Relaxed point defects in BaGa4O7 (C2/c)

Each is one defect in a periodic cell, named by the atoms that it adds and removes. Nearby atoms may have rearranged, and its site needn't be the most stable one. Unless it was free, the lattice is the bulk crystal's, which may come from another functional.

O in place of one Ba atom (Ba7Ga32O57, charge -4), loosely relaxed in r2SCAN:
96
Lattice="-1.4559 9.4095 5.5995 -1.4559 -9.4095 5.5995 12.2088 0 5.593" pbc="T T T"
Ga 1.775 -0.802 1.685
O 3.564 -0.335 2.256
O 0.958 -0.596 3.298
O 1.039 2.436 3.667
Ga 4.047 -0.523 4.055
O -1.015 -4.516 4.155
Ga 0.656 4.079 4.229
O -0.964 4.897 4.175
Ga 0.619 -5.292 4.317
O 5.672 0.281 4.272
Ga 1.138 0.828 4.436
Ga 7.344 -0.495 4.469
O 3.986 -2.243 4.612
O 10.037 -0.573 5.107
O 2.904 0.537 5.096
O 3.962 -4.998 5.244
O 3.956 4.398 5.282
O 0.018 0.512 5.878
O 1.137 -5.079 6.116
O 1.039 4.176 6.1
O 7.605 -0.507 6.305
O 0.146 -2.317 6.475
O 0.471 6.954 6.502
O 6.77 2.369 6.617
Ga 2.895 -5.369 6.687
Ga 2.799 3.973 6.659
Ba 5.501 -2.795 6.841
Ga 9.521 -1.137 6.815
Ga 3.339 0.664 6.895
O -1.756 4.516 6.94
O -1.699 -4.743 6.978
O 11.241 -2.159 7.033
Ga -0.151 5.353 7.048
Ba 5.183 6.57 6.97
Ga -0.08 -4.007 7.092
Ga 7.578 -5.508 7.184
O 8.762 -2.831 7.214
Ga 0.36 -0.688 7.244
O 4.938 -0.151 7.164
Ga 6.568 0.681 7.237
Ga 7.449 3.957 7.2
O 3.303 -6.999 7.398
O 3.212 2.379 7.439
O 9.208 4.166 7.745
O 2.113 -0.374 7.88
O 3.285 -4.22 8.086
O 3.186 5.14 8.053
O 9.712 0.034 8.247
O 6.465 -4.919 8.547
O 6.406 4.576 8.566
O -0.766 -0.357 8.65
O 0.384 -4.137 8.92
O 0.325 5.208 8.905
O 6.819 -8.618 9.037
O 6.913 0.727 9.115
O 6.121 -2.171 9.384
O -0.697 2.41 9.354
O 6.066 7.222 9.431
Ga 2.141 -3.843 9.482
Ga 2.077 5.574 9.458
Ga 9.573 -5.343 9.626
Ga 8.762 0.798 9.562
Ga 9.618 4.108 9.595
Ga 8.631 -8.5 9.667
Ba 4.529 -6.446 9.711
Ba 11.015 -1.817 9.729
Ga 2.586 -0.517 9.689
Ba 4.508 2.991 9.707
O 4.196 0.311 9.907
Ga 6.772 -3.773 9.965
Ga 5.815 -0.516 10.02
Ga -0.43 0.762 10.091
Ga 6.781 5.653 10.058
Ba 10.831 7.593 10.073
O 2.513 -2.23 10.243
O 9.221 2.45 10.194
O 8.964 -6.87 10.332
O 8.538 -3.98 10.535
O 8.559 5.372 10.511
O 1.371 0.548 10.647
O 9.025 -0.286 11.051
O 5.69 -4.345 11.345
O 5.655 4.854 11.265
O -1.524 0.255 11.439
O 6.169 -0.59 11.891
O 5.453 2.299 12.141
Ga 8.878 -4.042 12.418
Ga 7.973 -0.786 12.461
Ga 1.843 0.685 12.464
Ga 8.889 5.586 12.464
O 3.45 -0.165 12.626
Ba 10.172 1.909 12.654
Ga 5.061 0.673 12.789
O 8.412 -2.423 13.111
O 7.894 3.951 13.339
O 8.235 0.434 13.818

O in place of one Ba atom (Ba7Ga32O57, charge -3, atomic moments summing to 0.9 μB), loosely relaxed in r2SCAN:
96
Lattice="-1.4559 9.4095 5.5995 -1.4559 -9.4095 5.5995 12.2088 0 5.593" pbc="T T T"
Ga 1.763 -0.761 1.712
O 3.556 -0.338 2.276
O 0.896 -0.609 3.303
O 0.939 2.407 3.671
O -0.975 -4.487 3.98
O -0.935 4.935 4.031
Ga 4.041 -0.53 4.072
Ga 0.664 4.076 4.203
Ga 0.633 -5.286 4.291
O 5.67 0.246 4.341
Ga 7.352 -0.521 4.476
Ga 1.099 0.808 4.453
O 3.951 -2.254 4.611
O 10.023 -0.53 5.141
O 2.88 0.53 5.095
O 3.998 -5.016 5.236
O 3.995 4.383 5.254
O -0.006 0.498 5.909
O 1.157 -5.058 6.073
O 1.103 4.224 6.051
O 7.578 -0.59 6.341
O 0.124 -2.317 6.497
O 0.285 6.992 6.516
O 6.836 2.316 6.598
Ga 2.85 3.977 6.642
Ga 2.899 -5.395 6.66
O -1.671 -4.742 6.762
Ga 9.478 -0.97 6.841
O -1.686 4.478 6.805
Ba 5.354 -2.809 6.869
Ga 3.312 0.669 6.889
Ba 5.228 6.58 6.93
Ga -0.088 5.316 7.04
Ga -0.066 -4.02 7.076
O 11.163 -2.188 7.084
Ga 7.56 -5.526 7.194
O 4.902 -0.16 7.199
Ga 6.535 0.651 7.238
Ga 7.473 3.917 7.192
Ga 0.35 -0.697 7.276
O 3.297 -7.012 7.393
O 3.235 2.385 7.437
O 9.052 -2.713 7.472
O 9.216 4.172 7.762
O 2.101 -0.362 7.889
O 3.224 5.159 8.029
O 3.285 -4.232 8.051
O 9.716 0.142 8.274
O 6.463 -4.911 8.544
O 6.421 4.53 8.566
O -0.783 -0.365 8.679
O 0.409 -4.179 8.883
O 0.382 5.147 8.868
O 6.799 -8.608 9.049
O 6.885 0.729 9.118
O 6.125 -2.176 9.379
O -0.71 2.409 9.356
Ga 2.115 5.552 9.445
O 6.128 7.221 9.394
Ga 2.16 -3.86 9.461
Ga 8.722 0.86 9.59
Ga 9.643 4.128 9.615
Ga 8.618 -8.473 9.656
Ba 4.549 -6.479 9.704
Ga 9.603 -5.302 9.661
Ga 2.574 -0.522 9.689
Ba 4.53 2.971 9.709
Ba 10.929 -1.806 9.8
O 4.177 0.308 9.949
Ga 6.768 -3.777 9.973
Ga 5.793 -0.526 10.024
Ga 6.798 5.636 10.015
Ba 10.821 7.618 10.036
Ga -0.438 0.772 10.106
O 2.505 -2.242 10.222
O 9.172 2.502 10.241
O 8.97 -6.843 10.295
O 8.538 -3.956 10.533
O 8.568 5.402 10.546
O 1.356 0.523 10.66
O 8.985 -0.249 11.058
O 5.699 -4.378 11.348
O 5.714 4.958 11.335
O -1.535 0.278 11.457
O 6.143 -0.615 11.904
O 5.474 2.288 12.132
Ga 8.892 -4.053 12.433
Ga 7.948 -0.795 12.462
Ga 1.83 0.671 12.465
Ga 8.934 5.454 12.485
O 3.433 -0.17 12.667
Ba 10.165 1.877 12.673
Ga 5.043 0.667 12.793
O 8.443 -2.419 13.104
O 7.889 3.988 13.331
O 8.223 0.402 13.838
